Relaxed structures from a DFT study of these cases:
- rutile TiO2 with 2 In for Ti and 1 W for Ti in 8 formula units; lowest arrangement found, stress-free
- anatase TiO2 with 2 In for Ti and 1 W for Ti in 8 formula units; lowest arrangement found, stress-free
- α-PbO2-type TiO2 with 2 In for Ti and 1 W for Ti in 8 formula units; lowest arrangement found, stress-free

They can include metastable forms, forms that only their symmetry keeps from distorting, and reference structures, such as a clean host or a free molecule. Many lattices were held, and may come from another functional. Learned potentials proposed many of the starting structures, and made any amorphous part.

A crystal, started in the rutile structure (In2Ti5WO16), loosely relaxed in PBEsol with the lattice free:
{"group": "Cm", "cell": {"a": 13.943, "b": 6.5, "c": 6.825, "beta": 119.15}, "sites": [["In", "2a", 0.1349, 0, 0.609], ["In", "2a", 0.1386, 0.5, 0.1306], ["O", "2a", 0.1271, 0, 0.9252], ["O", "2a", 0.1343, 0, 0.2945], ["O", "2a", 0.1352, 0.5, 0.8057], ["O", "2a", 0.1367, 0.5, 0.4448], ["O", "2a", 0.3855, 0, 0.5632], ["O", "2a", 0.3859, 0, 0.1805], ["O", "2a", 0.391, 0.5, 0.6847], ["O", "2a", 0.3937, 0.5, 0.0693], ["O", "4b", 0.0011, 0.2953, 0.9896], ["O", "4b", 0.2728, 0.206, 0.7627], ["O", "4b", 0.273, 0.2954, 0.2532], ["O", "4b", 0.4993, 0.2951, 0.4836], ["Ti", "2a", 0.0087, 0.5, 0.5125], ["Ti", "2a", 0.249, 0.5, 0.733], ["Ti", "2a", 0.2681, 0, 0.2816], ["Ti", "2a", 0.3806, 0, 0.9115], ["Ti", "2a", 0.3868, 0.5, 0.3339], ["W", "2a", 0.0067, 0, 0.9674]]}

A crystal, started in the rutile structure (In2Ti5WO16), loosely relaxed in PBEsol with the lattice free:
{"group": "Imm2", "cell": {"a": 6.564, "b": 12.19, "c": 6.688}, "sites": [["In", "4d", 0, 0.2435, 0.5056], ["O", "2a", 0, 0, 0.1916], ["O", "2a", 0, 0, 0.8121], ["O", "2b", 0, 0.5, 0.2022], ["O", "2b", 0, 0.5, 0.7948], ["O", "4d", 0, 0.2479, 0.1871], ["O", "4d", 0, 0.2485, 0.8226], ["O", "8e", 0.1998, 0.3876, 0.4978], ["O", "8e", 0.2087, 0.1115, 0.5009], ["Ti", "2a", 0, 0, 0.4668], ["Ti", "4d", 0, 0.1227, 0.982], ["Ti", "4d", 0, 0.3708, 0.028], ["W", "2b", 0, 0.5, 0.5231]]}

A crystal, started in the rutile structure (In2Ti5WO16), loosely relaxed in PBEsol with the lattice free:
{"group": "Cm", "cell": {"a": 13.878, "b": 6.589, "c": 6.684, "beta": 118.68}, "sites": [["In", "2a", 0.0076, 0, 0.0012], ["In", "2a", 0.3754, 0, 0.8673], ["O", "2a", 0.1281, 0.5, 0.8246], ["O", "2a", 0.1289, 0.5, 0.4386], ["O", "2a", 0.1455, 0, 0.3523], ["O", "2a", 0.1469, 0, 0.9325], ["O", "2a", 0.3622, 0.5, 0.0575], ["O", "2a", 0.3634, 0.5, 0.6635], ["O", "2a", 0.3796, 0, 0.1895], ["O", "2a", 0.3809, 0, 0.5588], ["O", "4b", 0.0012, 0.1926, 0.4992], ["O", "4b", 0.0167, 0.3082, 0.0179], ["O", "4b", 0.2416, 0.2117, 0.7385], ["O", "4b", 0.2554, 0.3059, 0.2561], ["Ti", "2a", 0.1162, 0, 0.6103], ["Ti", "2a", 0.1267, 0.5, 0.1493], ["Ti", "2a", 0.2489, 0, 0.2455], ["Ti", "2a", 0.3687, 0.5, 0.391], ["Ti", "2a", 0.4895, 0, 0.4793], ["W", "2a", 0.2437, 0.5, 0.7664]]}

A crystal, started in the rutile structure (In2Ti5WO16), relaxed in PBEsol with the lattice free:
{"group": "Imm2", "cell": {"a": 6.533, "b": 12.176, "c": 6.811}, "sites": [["In", "4d", 0, 0.1314, 0.9892], ["O", "4c", 0.1917, 0.5, 0.0123], ["O", "4c", 0.2153, 0, 0.9881], ["O", "4d", 0, 0.1198, 0.309], ["O", "4d", 0, 0.1227, 0.6766], ["O", "4d", 0, 0.373, 0.3162], ["O", "4d", 0, 0.3823, 0.6981], ["O", "8e", 0.2042, 0.2661, 0.0026], ["Ti", "2a", 0, 0, 0.5102], ["Ti", "4d", 0, 0.2347, 0.4784], ["Ti", "4d", 0, 0.3786, 0.0413], ["W", "2b", 0, 0.5, 0.5391]]}

A crystal, started in the rutile structure (In2Ti5WO16), relaxed in r2SCAN+rVV10 with the lattice free:
{"group": "Imm2", "cell": {"a": 6.516, "b": 12.215, "c": 6.782}, "sites": [["In", "4d", 0, 0.131, 0.9894], ["O", "4c", 0.192, 0.5, 0.012], ["O", "4c", 0.2159, 0, 0.9879], ["O", "4d", 0, 0.1199, 0.3083], ["O", "4d", 0, 0.1226, 0.6773], ["O", "4d", 0, 0.3729, 0.316], ["O", "4d", 0, 0.3826, 0.6993], ["O", "8e", 0.204, 0.2655, 0.0027], ["Ti", "2a", 0, 0, 0.51], ["Ti", "4d", 0, 0.2346, 0.4787], ["Ti", "4d", 0, 0.3783, 0.0399], ["W", "2b", 0, 0.5, 0.54]]}

A crystal, started in the rutile structure (In2Ti5WO16), relaxed in LDA with the lattice free:
{"group": "Imm2", "cell": {"a": 6.498, "b": 12.058, "c": 6.71}, "sites": [["In", "4d", 0, 0.1313, 0.9908], ["O", "4c", 0.1923, 0.5, 0.0092], ["O", "4c", 0.2149, 0, 0.9906], ["O", "4d", 0, 0.1204, 0.3093], ["O", "4d", 0, 0.1227, 0.6784], ["O", "4d", 0, 0.3747, 0.3159], ["O", "4d", 0, 0.3803, 0.6988], ["O", "8e", 0.2048, 0.266, 0.0026], ["Ti", "2a", 0, 0, 0.5073], ["Ti", "4d", 0, 0.2364, 0.4824], ["Ti", "4d", 0, 0.3786, 0.0363], ["W", "2b", 0, 0.5, 0.5372]]}

A crystal, started in the columbite structure (In2Ti5WO16), loosely relaxed in PBEsol with the lattice free:
{"group": "C2", "cell": {"a": 9.269, "b": 11.323, "c": 5.01, "beta": 91.11}, "sites": [["In", "2a", 0, 0.4123, 0], ["In", "2b", 0, 0.0954, 0.5], ["O", "4c", 0.1112, 0.936, 0.3173], ["O", "4c", 0.1154, 0.5657, 0.8257], ["O", "4c", 0.1193, 0.053, 0.8573], ["O", "4c", 0.1225, 0.4432, 0.361], ["O", "4c", 0.127, 0.8121, 0.8405], ["O", "4c", 0.1318, 0.6868, 0.3317], ["O", "4c", 0.1462, 0.298, 0.8105], ["O", "4c", 0.1489, 0.203, 0.3037], ["Ti", "2b", 0, 0.59, 0.5], ["Ti", "4c", 0.2393, 0.3306, 0.5004], ["Ti", "4c", 0.2459, 0.6597, 0.0112], ["W", "2a", 0, 0.9109, 0]]}

A crystal, started in the columbite structure (2 In, 16 O, 5 Ti and 1 W atoms), relaxed in PBEsol with the lattice free:
24
Lattice="0.0367 0.0018 4.9981 4.6302 5.6486 0.0358 -4.6544 5.6688 -0.0321" pbc="T T T"
O -1.383 7.924 0.226
O -1.066 4.91 0.339
O -1.229 2.089 0.39
O 3.5 5.009 0.545
Ti 2.257 3.845 1.226
In 0.038 6.635 1.2
Ti -0.165 0.952 1.291
Ti -2.348 3.808 1.261
O -3.522 5.028 1.901
O 1.242 2.103 2.12
O 1.057 4.898 2.107
O 1.335 7.931 2.201
O -1.385 9.013 2.762
O -1.213 3.54 2.881
O 3.581 6.379 2.908
O -1.174 6.298 3.004
W -2.359 7.513 3.67
In 0.004 10.269 3.726
Ti -0.021 4.583 3.767
Ti 2.264 7.53 3.791
O 1.123 6.253 4.398
O -3.539 6.419 4.542
O 1.257 3.457 4.563
O 1.364 9.014 4.704

A crystal, started in the columbite structure (2 In, 16 O, 5 Ti and 1 W atoms), loosely relaxed in r2SCAN+rVV10 with the lattice free:
24
Lattice="0.0398 0.002 4.9994 4.625 5.6353 0.039 -4.6521 5.6578 -0.0347" pbc="T T T"
O -1.383 7.909 0.209
O -1.069 4.914 0.34
O -1.223 2.092 0.395
O 3.496 4.997 0.541
Ti 2.249 3.838 1.228
In 0.037 6.637 1.198
Ti -0.166 0.941 1.292
Ti -2.34 3.804 1.261
O -3.515 5.023 1.909
O 1.239 2.104 2.121
O 1.056 4.899 2.104
O 1.327 7.92 2.216
O -1.384 8.991 2.753
O -1.207 3.528 2.887
O 3.577 6.351 2.914
O -1.176 6.286 2.992
W -2.36 7.489 3.666
In 0.004 10.23 3.727
Ti -0.016 4.58 3.769
Ti 2.272 7.511 3.793
O 1.127 6.237 4.409
O -3.532 6.396 4.536
O 1.252 3.447 4.564
O 1.358 8.988 4.72

A crystal, started in the columbite structure (2 In, 16 O, 5 Ti and 1 W atoms), loosely relaxed in LDA with the lattice free:
24
Lattice="0.0371 0.0024 4.9605 4.592 5.5915 0.037 -4.6121 5.6083 -0.0318" pbc="T T T"
O -1.364 7.839 0.231
O -1.057 4.865 0.34
O -1.221 2.079 0.386
O 3.47 4.962 0.54
Ti 2.238 3.8 1.213
In 0.045 6.567 1.193
Ti -0.156 0.938 1.28
Ti -2.323 3.763 1.251
O -3.493 4.987 1.885
O 1.233 2.086 2.096
O 1.047 4.847 2.095
O 1.32 7.854 2.186
O -1.364 8.917 2.741
O -1.206 3.495 2.861
O 3.553 6.311 2.891
O -1.154 6.218 2.983
W -2.335 7.434 3.642
Ti -0.019 4.545 3.738
In 0.008 10.164 3.698
Ti 2.256 7.458 3.765
O 1.116 6.182 4.365
O 1.249 3.419 4.529
O -3.514 6.347 4.513
O 1.349 8.922 4.671
